Relaxed structures: CaIn2O4

Biaxial strain was applied to CaIn2O4 in the (100) plane. Positive strain is tensile. Indices refer to the conventional cell of the ordered crystal (Cmcm). The atoms and the rest of the lattice relaxed, so that the only stress is the imposed one.

CaIn2O4 (Cmcm), relaxed in r2SCANh (our DFT code):
{"group": "Cmcm", "cell": {"a": 3.191, "b": 10.538, "c": 10.436}, "sites": [["Ca", "4c", 0, 0.1119, 0.75], ["In", "8f", 0, 0.366, 0.5724], ["O", "4a", 0, 0, 0], ["O", "4c", 0, 0.4564, 0.75], ["O", "8f", 0, 0.2724, 0.1121]]}

CaIn2O4 (Cmcm), relaxed in BLYP (SIESTA):
{"group": "Cmcm", "cell": {"a": 3.304, "b": 10.919, "c": 10.673}, "sites": [["Ca", "4c", 0, 0.1091, 0.75], ["In", "8f", 0, 0.3653, 0.5726], ["O", "4a", 0, 0, 0], ["O", "4c", 0, 0.4595, 0.75], ["O", "8f", 0, 0.2734, 0.1135]]}

CaIn2O4 (Cmcm), +0.5% biaxial strain in the (100) plane, relaxed in HSE06 (our DFT code):
{"group": "Cmcm", "cell": {"a": 3.19, "b": 10.613, "c": 10.508}, "sites": [["Ca", "4c", 0, 0.1112, 0.75], ["In", "8f", 0, 0.3658, 0.5726], ["O", "4a", 0, 0, 0], ["O", "4c", 0, 0.456, 0.75], ["O", "8f", 0, 0.2721, 0.1114]]}

CaIn2O4 (Cmcm), +0.5% biaxial strain in the (100) plane, relaxed in PBEsol (our DFT code):
{"group": "Cmcm", "cell": {"a": 3.191, "b": 10.62, "c": 10.47}, "sites": [["Ca", "4c", 0, 0.1115, 0.75], ["In", "8f", 0, 0.3658, 0.5727], ["O", "4a", 0, 0, 0], ["O", "4c", 0, 0.4578, 0.75], ["O", "8f", 0, 0.2734, 0.113]]}

CaIn2O4 (Cmcm), +0.5% biaxial strain in the (100) plane, relaxed in r2SCAN (our DFT code):
{"group": "Cmcm", "cell": {"a": 3.193, "b": 10.625, "c": 10.511}, "sites": [["Ca", "4c", 0, 0.1118, 0.75], ["In", "8f", 0, 0.3659, 0.5726], ["O", "4a", 0, 0, 0], ["O", "4c", 0, 0.4565, 0.75], ["O", "8f", 0, 0.2727, 0.1121]]}

CaIn2O4 (Cmcm), +0.5% biaxial strain in the (100) plane, relaxed in r2SCAN+D4 (our DFT code):
{"group": "Cmcm", "cell": {"a": 3.185, "b": 10.6, "c": 10.485}, "sites": [["Ca", "4c", 0, 0.112, 0.75], ["In", "8f", 0, 0.366, 0.5726], ["O", "4a", 0, 0, 0], ["O", "4c", 0, 0.4568, 0.75], ["O", "8f", 0, 0.2728, 0.1124]]}

CaIn2O4 (Cmcm), +0.5% biaxial strain in the (100) plane, relaxed in r2SCANh (our DFT code):
{"group": "Cmcm", "cell": {"a": 3.182, "b": 10.59, "c": 10.488}, "sites": [["Ca", "4c", 0, 0.112, 0.75], ["In", "8f", 0, 0.366, 0.5726], ["O", "4a", 0, 0, 0], ["O", "4c", 0, 0.4561, 0.75], ["O", "8f", 0, 0.2724, 0.1118]]}

CaIn2O4 (Cmcm), +0.5% biaxial strain in the (100) plane, relaxed in BLYP (SIESTA):
{"group": "Cmcm", "cell": {"a": 3.296, "b": 10.973, "c": 10.727}, "sites": [["Ca", "4c", 0, 0.1092, 0.75], ["In", "8f", 0, 0.3653, 0.5728], ["O", "4a", 0, 0, 0], ["O", "4c", 0, 0.4593, 0.75], ["O", "8f", 0, 0.2734, 0.1131]]}

CaIn2O4 (Cmcm), +1% biaxial strain in the (100) plane, relaxed in HSE06 (our DFT code):
{"group": "Cmcm", "cell": {"a": 3.182, "b": 10.666, "c": 10.56}, "sites": [["Ca", "4c", 0, 0.1113, 0.75], ["In", "8f", 0, 0.3658, 0.5727], ["O", "4a", 0, 0, 0], ["O", "4c", 0, 0.4558, 0.75], ["O", "8f", 0, 0.272, 0.1111]]}

CaIn2O4 (Cmcm), +1% biaxial strain in the (100) plane, relaxed in PBEsol (our DFT code):
{"group": "Cmcm", "cell": {"a": 3.182, "b": 10.673, "c": 10.523}, "sites": [["Ca", "4c", 0, 0.1115, 0.75], ["In", "8f", 0, 0.3658, 0.5728], ["O", "4a", 0, 0, 0], ["O", "4c", 0, 0.4576, 0.75], ["O", "8f", 0, 0.2733, 0.1126]]}

CaIn2O4 (Cmcm), +1% biaxial strain in the (100) plane, relaxed in r2SCAN (our DFT code):
{"group": "Cmcm", "cell": {"a": 3.184, "b": 10.678, "c": 10.564}, "sites": [["Ca", "4c", 0, 0.1119, 0.75], ["In", "8f", 0, 0.366, 0.5727], ["O", "4a", 0, 0, 0], ["O", "4c", 0, 0.4563, 0.75], ["O", "8f", 0, 0.2726, 0.1118]]}

CaIn2O4 (Cmcm), +1% biaxial strain in the (100) plane, relaxed in r2SCAN+D4 (our DFT code):
{"group": "Cmcm", "cell": {"a": 3.176, "b": 10.653, "c": 10.537}, "sites": [["Ca", "4c", 0, 0.1121, 0.75], ["In", "8f", 0, 0.366, 0.5728], ["O", "4a", 0, 0, 0], ["O", "4c", 0, 0.4565, 0.75], ["O", "8f", 0, 0.2728, 0.112]]}

CaIn2O4 (Cmcm), +1% biaxial strain in the (100) plane, relaxed in r2SCANh (our DFT code):
{"group": "Cmcm", "cell": {"a": 3.174, "b": 10.643, "c": 10.541}, "sites": [["Ca", "4c", 0, 0.1121, 0.75], ["In", "8f", 0, 0.366, 0.5727], ["O", "4a", 0, 0, 0], ["O", "4c", 0, 0.4559, 0.75], ["O", "8f", 0, 0.2723, 0.1114]]}

CaIn2O4 (Cmcm), +1% biaxial strain in the (100) plane, relaxed in BLYP (SIESTA):
{"group": "Cmcm", "cell": {"a": 3.288, "b": 11.028, "c": 10.78}, "sites": [["Ca", "4c", 0, 0.1092, 0.75], ["In", "8f", 0, 0.3653, 0.5729], ["O", "4a", 0, 0, 0], ["O", "4c", 0, 0.4591, 0.75], ["O", "8f", 0, 0.2733, 0.1128]]}

CaIn2O4 (Cmcm), +1.5% biaxial strain in the (100) plane, relaxed in HSE06 (our DFT code):
{"group": "Cmcm", "cell": {"a": 3.174, "b": 10.719, "c": 10.612}, "sites": [["Ca", "4c", 0, 0.1114, 0.75], ["In", "8f", 0, 0.3659, 0.5729], ["O", "4a", 0, 0, 0], ["O", "4c", 0, 0.4556, 0.75], ["O", "8f", 0, 0.2719, 0.1108]]}

CaIn2O4 (Cmcm), +1.5% biaxial strain in the (100) plane, relaxed in PBEsol (our DFT code):
{"group": "Cmcm", "cell": {"a": 3.174, "b": 10.726, "c": 10.575}, "sites": [["Ca", "4c", 0, 0.1116, 0.75], ["In", "8f", 0, 0.3658, 0.573], ["O", "4a", 0, 0, 0], ["O", "4c", 0, 0.4574, 0.75], ["O", "8f", 0, 0.2733, 0.1123]]}

CaIn2O4 (Cmcm), +1.5% biaxial strain in the (100) plane, relaxed in r2SCAN (our DFT code):
{"group": "Cmcm", "cell": {"a": 3.176, "b": 10.73, "c": 10.616}, "sites": [["Ca", "4c", 0, 0.112, 0.75], ["In", "8f", 0, 0.366, 0.5729], ["O", "4a", 0, 0, 0], ["O", "4c", 0, 0.4561, 0.75], ["O", "8f", 0, 0.2725, 0.1114]]}

CaIn2O4 (Cmcm), +1.5% biaxial strain in the (100) plane, relaxed in r2SCAN+D4 (our DFT code):
{"group": "Cmcm", "cell": {"a": 3.168, "b": 10.706, "c": 10.589}, "sites": [["Ca", "4c", 0, 0.1122, 0.75], ["In", "8f", 0, 0.366, 0.5729], ["O", "4a", 0, 0, 0], ["O", "4c", 0, 0.4563, 0.75], ["O", "8f", 0, 0.2727, 0.1117]]}

CaIn2O4 (Cmcm), +1.5% biaxial strain in the (100) plane, relaxed in r2SCANh (our DFT code):
{"group": "Cmcm", "cell": {"a": 3.166, "b": 10.696, "c": 10.593}, "sites": [["Ca", "4c", 0, 0.1121, 0.75], ["In", "8f", 0, 0.3661, 0.5729], ["O", "4a", 0, 0, 0], ["O", "4c", 0, 0.4557, 0.75], ["O", "8f", 0, 0.2722, 0.1111]]}

CaIn2O4 (Cmcm), +1.5% biaxial strain in the (100) plane, relaxed in BLYP (SIESTA):
{"group": "Cmcm", "cell": {"a": 3.28, "b": 11.083, "c": 10.833}, "sites": [["Ca", "4c", 0, 0.1093, 0.75], ["In", "8f", 0, 0.3653, 0.5731], ["O", "4a", 0, 0, 0], ["O", "4c", 0, 0.459, 0.75], ["O", "8f", 0, 0.2732, 0.1125]]}

CaIn2O4 (Cmcm), +1.5% biaxial strain in the (100) plane, other dimensions held, relaxed in HSE06 (our DFT code):
{"group": "Cmcm", "cell": {"a": 3.199, "b": 10.719, "c": 10.612}, "sites": [["Ca", "4c", 0, 0.1107, 0.75], ["In", "8f", 0, 0.3657, 0.5727], ["O", "4a", 0, 0, 0], ["O", "4c", 0, 0.4555, 0.75], ["O", "8f", 0, 0.2717, 0.1106]]}

CaIn2O4 (Cmcm), +1.5% biaxial strain in the (100) plane, other dimensions held, relaxed in PBEsol (our DFT code):
{"group": "Cmcm", "cell": {"a": 3.2, "b": 10.726, "c": 10.575}, "sites": [["Ca", "4c", 0, 0.111, 0.75], ["In", "8f", 0, 0.3657, 0.5728], ["O", "4a", 0, 0, 0], ["O", "4c", 0, 0.4573, 0.75], ["O", "8f", 0, 0.273, 0.1121]]}

CaIn2O4 (Cmcm), +1.5% biaxial strain in the (100) plane, other dimensions held, relaxed in r2SCAN (our DFT code):
{"group": "Cmcm", "cell": {"a": 3.202, "b": 10.73, "c": 10.616}, "sites": [["Ca", "4c", 0, 0.1114, 0.75], ["In", "8f", 0, 0.3658, 0.5727], ["O", "4a", 0, 0, 0], ["O", "4c", 0, 0.4561, 0.75], ["O", "8f", 0, 0.2723, 0.1113]]}

CaIn2O4 (Cmcm), +1.5% biaxial strain in the (100) plane, other dimensions held, relaxed in r2SCAN+D4 (our DFT code):
{"group": "Cmcm", "cell": {"a": 3.194, "b": 10.706, "c": 10.589}, "sites": [["Ca", "4c", 0, 0.1116, 0.75], ["In", "8f", 0, 0.3659, 0.5727], ["O", "4a", 0, 0, 0], ["O", "4c", 0, 0.4563, 0.75], ["O", "8f", 0, 0.2724, 0.1115]]}

CaIn2O4 (Cmcm), +1.5% biaxial strain in the (100) plane, other dimensions held, relaxed in r2SCANh (our DFT code):
{"group": "Cmcm", "cell": {"a": 3.191, "b": 10.696, "c": 10.593}, "sites": [["Ca", "4c", 0, 0.1115, 0.75], ["In", "8f", 0, 0.3659, 0.5727], ["O", "4a", 0, 0, 0], ["O", "4c", 0, 0.4556, 0.75], ["O", "8f", 0, 0.2719, 0.1109]]}

CaIn2O4 (Cmcm), +1.5% biaxial strain in the (100) plane, other dimensions held, relaxed in BLYP (SIESTA):
{"group": "Cmcm", "cell": {"a": 3.304, "b": 11.083, "c": 10.833}, "sites": [["Ca", "4c", 0, 0.1086, 0.75], ["In", "8f", 0, 0.3651, 0.5728], ["O", "4a", 0, 0, 0], ["O", "4c", 0, 0.4589, 0.75], ["O", "8f", 0, 0.2731, 0.1123]]}
